Relaxed crystal structures

Y2MnCrO6 (P21/c), relaxed in r2SCAN+U:
{"group": "P2_1/c", "cell": {"a": 7.511, "b": 5.257, "c": 5.641, "beta": 90.42}, "sites": [["Y", "4e", 0.2503, 0.0184, 0.4263], ["Mn", "2a", 0, 0, 0], ["Cr", "2b", 0.5, 0, 0], ["O", "4e", 0.0549, 0.203, 0.6792], ["O", "4e", 0.2506, 0.6108, 0.5374], ["O", "4e", 0.4448, 0.193, 0.698]]}

La2CoMnO6 (P21/c), relaxed in r2SCAN+U:
{"group": "P2_1/n", "cell": {"a": 5.522, "b": 5.517, "c": 7.777, "beta": 90.27}, "sites": [["La", "4e", 0.9941, 0.029, 0.2502], ["Mn", "2b", 0.5, 0, 0], ["Co", "2c", 0, 0.5, 0], ["O", "4e", 0.0706, 0.4893, 0.2595], ["O", "4e", 0.7114, 0.2697, 0.0385], ["O", "4e", 0.7324, 0.2862, 0.4627]]}
